Relaxed structures from a DFT study of gaseous RuBr; name: ruthenium monobromide

They can include metastable forms and fragments. An ion may have rearranged or come apart. Learned potentials proposed many of the starting structures.

The neutral form of RuBr (1 Br and 1 Ru atoms, quartet), relaxed in ωB97X-D3(BJ):
2
pbc="F F F"
Ru -0.126 -0.534 -1.066
Br 0.126 0.534 1.066

The cation of RuBr (1 Br and 1 Ru atoms, charge +1, quintet), relaxed in ωB97X-D3(BJ):
2
pbc="F F F"
Ru -0.118 -0.521 -1
Br 0.118 0.521 1

The anion of RuBr (1 Br and 1 Ru atoms, charge -1, quintet), relaxed in ωB97X-D3(BJ):
2
pbc="F F F"
Ru -0.139 -0.583 -1.11
Br 0.139 0.583 1.11
